Relaxed structures: I4/mmm Sr4As2O(001) on P21/c La2SiO5(10-1)

6 cells of Sr4As2O(001) on 2 of La2SiO5(10-1), with [010] along [101]; the film is strained by +3.4% and +0.0% in the plane and −0.6% along its normal. The learned potential PET-MAD placed the film on the substrate, for up to three pairs of terminations. DFT then relaxed up to 6 Å on each side of the interface, with the rest of the substrate held and the rest of the film rigid, and the same atoms of each slab alone.

The interface (36 As, 48 La, 138 O, 24 Si and 72 Sr atoms), relaxed in r2SCAN+rVV10:
318
Lattice="0 9.6815 0 -15.003 0 0 0 0 56" pbc="T T F"
O -14.373 5.784 7.175
O -6.872 5.784 7.175
O -11.07 2.327 7.45
O -3.568 2.327 7.45
O -12.238 9.475 7.602
O -4.736 9.475 7.602
O -9.337 4.455 7.727
O -1.836 4.455 7.727
O -8.426 9.468 7.829
O -0.925 9.468 7.829
La -12.299 4.431 8.016
La -4.798 4.431 8.016
La -14.091 8.067 8.096
La -6.589 8.067 8.096
Si -8.015 5.23 8.216
Si -0.514 5.23 8.216
Si -11.896 1.221 8.309
Si -4.394 1.221 8.309
La -8.815 2.09 8.492
La -1.313 2.09 8.492
La -10.267 8.185 8.51
La -2.766 8.185 8.51
O -12.117 6.65 8.796
O -4.616 6.65 8.796
O -13.168 1.996 8.911
O -5.667 1.996 8.911
O -14.649 4.16 9.122
O -7.147 4.16 9.122
O -8.43 6.587 9.067
O -0.928 6.587 9.067
O -10.742 0.769 9.428
O -3.24 0.769 9.428
O -11.782 4.271 10.297
O -4.281 4.271 10.297
O -7.817 0.875 10.597
O -0.315 0.875 10.597
O -14.014 8.155 10.596
O -6.512 8.155 10.596
O -9.388 2.994 10.764
O -1.887 2.994 10.764
O -10.299 7.979 10.853
O -2.798 7.979 10.853
La -13.898 2.954 11.108
La -6.396 2.954 11.108
La -12.196 6.578 11.24
La -4.694 6.578 11.24
Si -10.671 3.73 11.389
Si -3.17 3.73 11.389
Si -14.439 9.488 11.461
Si -6.937 9.488 11.461
La -8.429 6.623 11.599
La -0.928 6.623 11.599
La -10.101 0.577 11.731
La -2.599 0.577 11.731
O -14.035 5.253 12.007
O -6.533 5.253 12.007
O -13.163 0.545 12.092
O -5.661 0.545 12.092
O -10.259 5.077 12.221
O -2.757 5.077 12.221
O -11.533 2.673 12.291
O -4.032 2.673 12.291
O -8.032 8.917 12.55
O -0.531 8.917 12.55
O -14.472 2.815 13.487
O -6.971 2.815 13.487
O -10.972 9.059 13.746
O -3.47 9.059 13.746
O -12.246 6.654 13.816
O -4.744 6.654 13.816
O -9.357 1.493 13.951
O -1.856 1.493 13.951
O -8.45 6.493 14.033
O -0.948 6.493 14.033
La -12.407 1.499 14.321
La -4.905 1.499 14.321
La -14.068 5.102 14.434
La -6.566 5.102 14.434
Si -8.086 2.261 14.567
Si -0.585 2.261 14.567
Si -11.837 8.004 14.654
Si -4.335 8.004 14.654
La -10.317 5.163 14.787
La -2.816 5.163 14.787
La -8.656 8.767 14.9
La -1.155 8.767 14.9
O -12.201 3.772 15.188
O -4.699 3.772 15.188
O -13.108 8.772 15.27
O -5.607 8.772 15.27
O -8.495 3.611 15.406
O -0.994 3.611 15.406
O -14.722 1.207 15.475
O -7.221 1.207 15.475
O -10.722 7.45 15.734
O -3.22 7.45 15.734
O -11.783 1.348 16.671
O -4.281 1.348 16.671
O -7.782 7.592 16.931
O -0.281 7.592 16.931
O -14.009 5.188 17
O -6.508 5.188 17
O -9.396 0.027 17.136
O -1.895 0.027 17.136
O -10.304 5.026 17.218
O -2.802 5.026 17.218
La -13.848 0.032 17.506
La -6.347 0.032 17.506
La -12.187 3.636 17.619
La -4.686 3.636 17.619
Si -10.668 0.794 17.752
Si -3.166 0.794 17.752
Si -14.418 6.538 17.838
Si -6.917 6.538 17.838
La -8.437 3.696 17.971
La -0.935 3.696 17.971
La -10.098 7.3 18.085
La -2.596 7.3 18.085
O -14.055 2.306 18.372
O -6.553 2.306 18.372
O -13.147 7.306 18.454
O -5.646 7.306 18.454
O -10.259 2.144 18.59
O -2.757 2.144 18.59
O -11.533 9.422 18.66
O -4.032 9.422 18.66
O -8.032 5.984 18.919
O -0.531 5.984 18.919
O -14.472 9.563 19.856
O -6.971 9.563 19.856
O -10.902 6.077 20.084
O -3.453 6.103 20.111
O -4.768 3.726 20.171
O -12.197 3.707 20.278
O -9.316 8.207 20.336
O -1.881 8.274 20.318
O -0.944 3.533 20.405
O -8.446 3.554 20.408
La -12.424 8.218 20.683
La -4.866 8.267 20.665
La -6.563 2.134 20.791
La -14.066 2.166 20.821
Si -0.58 8.984 20.946
Si -4.336 5.063 21.004
Si -8.074 9.014 20.96
Si -11.748 5.075 21.061
La -2.807 2.193 21.174
La -8.597 5.845 21.218
La -10.281 2.242 21.254
La -1.124 5.812 21.302
O -12.185 0.856 21.63
O -4.687 0.854 21.555
O -5.582 5.862 21.637
O -12.973 5.907 21.664
O -0.971 0.631 21.835
O -8.521 0.654 21.81
O -14.722 7.864 21.772
O -7.158 7.973 21.836
O -3.26 4.47 22.105
O -10.619 4.568 22.162
O -4.16 8.215 22.933
O -11.684 8.063 22.961
O -0.01 4.746 23.158
O -6.543 2.111 23.299
O -7.645 4.639 23.252
O -14.13 2.194 23.375
O -1.942 6.571 23.534
O -9.226 6.824 23.493
O -2.873 2.081 23.615
O -10.292 2.187 23.797
La -6.331 6.814 23.809
La -13.671 6.716 23.946
La -12.261 0.667 23.977
La -4.656 0.655 24.025
Si -3.141 7.526 24.023
Si -10.553 7.567 24.029
Si -6.818 3.501 24.087
Si -14.441 3.611 24.161
La -0.892 0.812 24.395
O -14.1 8.961 24.439
La -3.019 4.395 24.462
La -9.832 4.488 24.485
La -8.458 0.785 24.629
O -5.455 4.076 24.727
O -13.051 4.122 24.814
O -4.197 6.538 24.773
O -6.534 8.949 24.828
O -2.563 8.783 24.889
O -10.303 8.933 24.9
O -11.353 6.493 24.976
O -0.716 3.249 25.143
O -7.87 3.091 25.267
Sr -12.245 3.658 26.991
Sr -11.096 7.998 27.105
Sr -1.576 8.046 27.149
Sr -6.275 3.52 27.16
Sr -6.266 8.373 27.211
Sr -1.202 3.476 27.471
As -13.916 1.082 27.605
As -3.859 1.066 27.578
As -8.754 5.809 27.551
As -8.749 0.851 27.738
As -3.673 5.705 27.827
As -14.035 5.966 27.76
Sr -11.312 0.996 29.725
Sr -8.892 3.411 29.774
O -11.332 8.235 29.834
Sr -13.846 8.309 29.828
Sr -6.366 1.012 29.931
Sr -1.375 0.965 29.889
O -6.359 3.423 29.917
Sr -11.376 5.823 29.95
Sr -6.333 5.824 29.912
Sr -8.829 8.234 29.943
O -6.318 8.252 29.907
O -1.371 8.26 29.944
O -11.396 3.417 29.997
Sr -3.85 3.397 29.962
Sr -1.33 5.845 30.048
Sr -3.849 8.233 29.959
Sr -13.847 3.372 30.129
O -1.324 3.389 30.063
As -13.851 0.985 32.1
As -8.85 0.985 32.1
As -3.849 0.985 32.1
As -13.851 5.826 32.1
As -8.85 5.826 32.1
As -3.849 5.826 32.1
Sr -11.35 3.406 32.712
Sr -6.349 3.406 32.712
Sr -1.348 3.406 32.712
Sr -11.35 8.247 32.712
Sr -6.349 8.247 32.712
Sr -1.348 8.247 32.712
Sr -13.85 0.985 35.203
Sr -8.849 0.985 35.203
Sr -3.848 0.985 35.203
Sr -13.85 5.826 35.203
Sr -8.849 5.826 35.203
Sr -3.848 5.826 35.203
As -11.35 3.406 35.815
As -6.349 3.406 35.815
As -1.348 3.406 35.815
As -11.35 8.246 35.815
As -6.349 8.246 35.815
As -1.348 8.246 35.815
O -13.85 0.985 38.008
Sr -11.349 0.985 38.009
O -8.849 0.985 38.008
Sr -6.348 0.985 38.009
O -3.848 0.985 38.008
Sr -1.347 0.985 38.009
Sr -13.851 3.406 38.007
Sr -8.85 3.406 38.007
Sr -3.849 3.406 38.007
O -13.85 5.826 38.008
Sr -11.349 5.826 38.009
O -8.849 5.826 38.008
Sr -6.348 5.826 38.009
O -3.848 5.826 38.008
Sr -1.347 5.826 38.009
Sr -13.851 8.247 38.007
Sr -8.85 8.247 38.007
Sr -3.849 8.247 38.007
As -11.35 3.406 40.201
As -6.349 3.406 40.201
As -1.348 3.406 40.201
As -11.35 8.246 40.201
As -6.349 8.246 40.201
As -1.348 8.246 40.201
Sr -13.85 0.986 40.813
Sr -8.849 0.986 40.813
Sr -3.848 0.986 40.813
Sr -13.85 5.826 40.813
Sr -8.849 5.826 40.813
Sr -3.848 5.826 40.813
Sr -11.35 3.406 43.305
Sr -6.349 3.406 43.305
Sr -1.348 3.406 43.305
Sr -11.35 8.246 43.305
Sr -6.349 8.246 43.305
Sr -1.348 8.246 43.305
As -13.85 0.985 43.917
As -8.849 0.985 43.917
As -3.848 0.985 43.917
As -13.85 5.826 43.917
As -8.849 5.826 43.917
As -3.848 5.826 43.917
Sr -11.351 0.984 46.127
Sr -6.35 0.984 46.127
Sr -1.349 0.984 46.127
Sr -13.849 3.405 46.148
Sr -8.848 3.405 46.148
Sr -3.847 3.405 46.148
Sr -11.351 5.825 46.127
Sr -6.35 5.825 46.127
Sr -1.349 5.825 46.127
Sr -13.849 8.246 46.148
Sr -8.848 8.246 46.148
Sr -3.847 8.246 46.148
O -11.348 3.405 46.247
O -6.348 3.405 46.247
O -1.347 3.405 46.247
O -11.348 8.246 46.247
O -6.348 8.246 46.247
O -1.347 8.246 46.247
As -13.853 0.979 48.314
As -8.852 0.979 48.314
As -3.851 0.979 48.314
As -13.853 5.82 48.314
As -8.852 5.82 48.314
As -3.851 5.82 48.314
Sr -11.348 3.415 48.833
Sr -6.346 3.415 48.833
Sr -1.345 3.415 48.833
Sr -11.348 8.256 48.833
Sr -6.346 8.256 48.833
Sr -1.345 8.256 48.833

The strained slab of I4/mmm Sr4As2O(001) alone (36 As, 18 O and 72 Sr atoms), relaxed in r2SCAN+rVV10:
126
Lattice="0 9.6815 0 -15.003 0 0 0 0 35.84" pbc="T T F"
Sr -11.244 3.392 7.116
Sr -6.257 3.396 7.117
Sr -1.258 3.397 7.116
Sr -11.265 8.24 7.117
Sr -6.249 8.234 7.116
Sr -1.244 8.233 7.117
As -13.758 0.966 7.615
As -8.76 0.972 7.614
As -3.757 0.97 7.615
As -13.761 5.814 7.615
As -8.757 5.808 7.615
As -3.757 5.81 7.614
O -11.256 3.391 9.677
O -6.256 3.392 9.678
O -1.255 3.392 9.675
O -11.257 8.233 9.679
O -6.255 8.232 9.675
O -1.254 8.232 9.68
Sr -11.258 0.971 9.804
Sr -6.256 0.971 9.801
Sr -1.26 0.971 9.8
Sr -13.757 3.389 9.773
Sr -8.756 3.39 9.781
Sr -3.756 3.392 9.777
Sr -11.259 5.812 9.8
Sr -6.259 5.812 9.802
Sr -1.254 5.812 9.803
Sr -13.758 8.233 9.783
Sr -8.757 8.232 9.774
Sr -3.755 8.23 9.777
As -13.757 0.971 12.021
As -8.756 0.971 12.021
As -3.755 0.971 12.021
As -13.757 5.812 12.021
As -8.756 5.812 12.021
As -3.755 5.812 12.021
Sr -11.256 3.391 12.633
Sr -6.255 3.391 12.633
Sr -1.254 3.391 12.633
Sr -11.256 8.232 12.633
Sr -6.255 8.232 12.633
Sr -1.254 8.232 12.633
Sr -13.757 0.971 15.124
Sr -8.756 0.971 15.124
Sr -3.755 0.971 15.124
Sr -13.757 5.812 15.124
Sr -8.756 5.812 15.124
Sr -3.755 5.812 15.124
As -11.256 3.391 15.736
As -6.255 3.391 15.736
As -1.254 3.391 15.736
As -11.256 8.232 15.736
As -6.255 8.232 15.736
As -1.254 8.232 15.736
O -13.757 0.971 17.929
Sr -11.256 0.971 17.93
O -8.756 0.971 17.929
Sr -6.255 0.971 17.93
O -3.755 0.971 17.929
Sr -1.254 0.971 17.93
Sr -13.758 3.391 17.928
Sr -8.757 3.391 17.928
Sr -3.756 3.391 17.928
O -13.757 5.812 17.929
Sr -11.256 5.811 17.93
O -8.756 5.812 17.929
Sr -6.255 5.811 17.93
O -3.755 5.812 17.929
Sr -1.254 5.811 17.93
Sr -13.758 8.232 17.928
Sr -8.757 8.232 17.928
Sr -3.756 8.232 17.928
As -11.257 3.391 20.122
As -6.256 3.391 20.122
As -1.255 3.391 20.122
As -11.257 8.232 20.122
As -6.256 8.232 20.122
As -1.255 8.232 20.122
Sr -13.757 0.971 20.734
Sr -8.756 0.971 20.734
Sr -3.755 0.971 20.734
Sr -13.757 5.812 20.734
Sr -8.756 5.812 20.734
Sr -3.755 5.812 20.734
Sr -11.256 3.391 23.226
Sr -6.255 3.391 23.226
Sr -1.254 3.391 23.226
Sr -11.256 8.232 23.226
Sr -6.255 8.232 23.226
Sr -1.254 8.232 23.226
As -13.757 0.971 23.838
As -8.756 0.971 23.838
As -3.755 0.971 23.838
As -13.757 5.812 23.838
As -8.756 5.812 23.838
As -3.755 5.812 23.838
Sr -11.257 0.97 26.049
Sr -6.256 0.97 26.049
Sr -1.255 0.97 26.049
Sr -11.257 5.811 26.049
Sr -6.256 5.811 26.049
Sr -1.255 5.811 26.049
Sr -13.756 3.391 26.069
Sr -8.755 3.391 26.069
Sr -3.754 3.391 26.069
Sr -13.756 8.232 26.069
Sr -8.755 8.232 26.069
Sr -3.754 8.232 26.069
O -11.255 3.391 26.168
O -6.254 3.391 26.168
O -1.253 3.391 26.168
O -11.255 8.231 26.168
O -6.254 8.231 26.168
O -1.253 8.231 26.168
As -13.759 0.965 28.235
As -8.758 0.965 28.235
As -3.757 0.965 28.235
As -13.759 5.806 28.235
As -8.758 5.806 28.235
As -3.757 5.806 28.235
Sr -11.254 3.401 28.754
Sr -6.253 3.401 28.754
Sr -1.252 3.401 28.754
Sr -11.254 8.241 28.754
Sr -6.253 8.241 28.754
Sr -1.252 8.241 28.754
